Relaxed point defects in TeZn2S3Mg2 (P-4m2)

Each is one defect in a periodic cell, named by the atoms that it adds and removes. Nearby atoms may have rearranged, and its site needn't be the most stable one. Unless it was free, the lattice is the bulk crystal's, which may come from another functional.

Cu in place of one Mg atom (CuMg15S24Te8Zn16, charge -1), relaxed in r2SCAN:
64
Lattice="-8.1156 -8.1156 0 8.1156 -8.1156 0 0 -8.1156 11.3065" pbc="T T T"
Te -0.005 -12.171 0
Te -0.002 -8.112 -0.001
Te -0.002 -4.05 0.004
Zn -0.005 -14.209 1.621
Zn -4.065 -10.147 1.619
Zn -0.006 -10.133 1.629
Zn 4.053 -10.144 1.62
Zn -4.072 -6.082 1.617
Zn -0.006 -6.085 1.614
Zn 4.062 -6.084 1.617
Zn -0.007 -2.021 1.627
S -2.033 -14.198 2.878
S 2.024 -14.198 2.88
S -2.037 -10.154 2.894
S 2.026 -10.153 2.895
S -6.092 -10.125 2.894
S 6.081 -10.125 2.895
S -2.035 -6.082 2.889
S 2.025 -6.081 2.886
Mg -1.992 -16.205 4.312
Mg 1.981 -16.205 4.314
Mg -6.09 -12.163 4.273
Mg -1.994 -12.19 4.312
Mg 1.983 -12.19 4.313
Mg 6.08 -12.163 4.274
Mg -2.035 -8.117 4.275
Mg 2.025 -8.115 4.273
S -0.004 -20.274 5.66
S -0.005 -16.166 5.693
S 4.054 -16.227 5.654
S -4.063 -12.171 5.654
S -0.004 -12.226 5.692
S 4.054 -12.17 5.655
S -0.004 -8.118 5.661
S 4.053 -8.111 5.653
Mg -0.006 -18.196 7.019
Cu -0.024 -14.187 6.996
Mg -0.007 -10.196 7.02
Mg -4.064 -10.141 7.041
Mg 4.052 -10.14 7.04
Mg -0.007 -6.081 7.042
Mg -4.01 -14.198 7.055
Mg 3.995 -14.198 7.057
S 1.928 -14.197 8.349
S -2.032 -18.246 8.42
S 2.022 -18.25 8.419
S -6.08 -14.199 8.416
S -1.946 -14.193 8.351
S 6.067 -14.199 8.417
S -2.033 -10.146 8.422
S 2.022 -10.146 8.418
Zn -2.007 -16.156 9.635
Zn 2 -16.158 9.635
Zn -2.014 -12.233 9.641
Zn 2.005 -12.237 9.636
Zn -2.041 -20.274 9.682
Zn 2.031 -20.276 9.684
Zn -6.085 -16.238 9.685
Zn 6.076 -16.236 9.689
Te -4.043 -16.227 11.296
Te 4.031 -16.226 11.296
Te -4.046 -12.173 11.296
Te 4.034 -12.176 11.292
Te -0.004 -8.116 11.299

Cu in place of one Mg atom (CuMg15S24Te8Zn16, charge +1), loosely relaxed in r2SCAN:
64
Lattice="-8.1156 -8.1156 0 8.1156 -8.1156 0 0 -8.1156 11.3065" pbc="T T T"
Te -4.064 -8.094 0.015
Te -4.025 -4.068 0.044
Te -0.06 -4.048 0.019
Zn 0.022 -14.21 1.612
Zn 0.006 -10.152 1.593
Zn 4.013 -10.117 1.586
Zn 0.045 -6.105 1.617
Zn 3.988 -6.073 1.582
Zn -0.025 -1.997 1.638
Zn -4.035 -10.11 1.662
Zn -4.029 -6.079 1.654
S -2.049 -14.16 2.825
S 2.033 -14.203 2.895
S -1.999 -10.16 2.864
S -6.114 -10.113 2.904
S 2.021 -10.136 2.882
S 6.067 -10.114 2.909
S -1.984 -6.066 2.884
S 2.03 -6.08 2.894
Mg -2.349 -16.157 4.074
Mg -1.91 -8.126 4.206
Mg 2.216 -16.204 4.273
Mg -6.105 -12.155 4.278
Mg -2.015 -12.167 4.286
Mg 1.985 -12.172 4.284
Mg 6.048 -12.169 4.291
Mg 2.006 -8.118 4.278
S -4.064 -12.203 5.615
S -3.887 -8.214 5.593
S -0.029 -20.23 5.655
S -0.017 -12.165 5.661
S 4.015 -12.21 5.681
S 0.025 -8.095 5.674
S 4.031 -8.124 5.685
S 0.612 -16.001 6.225
Mg 4.025 -14.322 6.923
Mg -4.07 -14.181 7.046
Cu -0.31 -13.97 6.994
Mg -4.002 -10.208 7.016
Mg -0.037 -10.152 7.019
Mg 4.086 -10.175 7.042
Mg -0.055 -6.058 7.034
Mg 0.081 -18.314 7.176
S 1.67 -14.938 7.795
S 2.124 -18.489 8.445
S -2.013 -18.225 8.415
S -6.12 -14.202 8.399
S -2.057 -14.183 8.4
S 5.999 -14.19 8.399
S -2.02 -10.14 8.442
S 2.027 -9.994 8.38
Zn -2.016 -20.267 9.639
Zn 1.956 -16.516 9.634
Zn -2.064 -12.188 9.636
Zn -2.045 -16.165 9.672
Zn 6.071 -16.216 9.678
Zn -6.092 -16.126 9.707
Zn 2.067 -20.424 9.766
Zn 1.997 -11.46 10.081
Te 3.999 -16.202 11.237
Te -4.029 -20.253 11.302
Te -0.011 -20.311 11.295
Te -0.01 -16.234 11.282
Te 8.089 -16.222 11.301
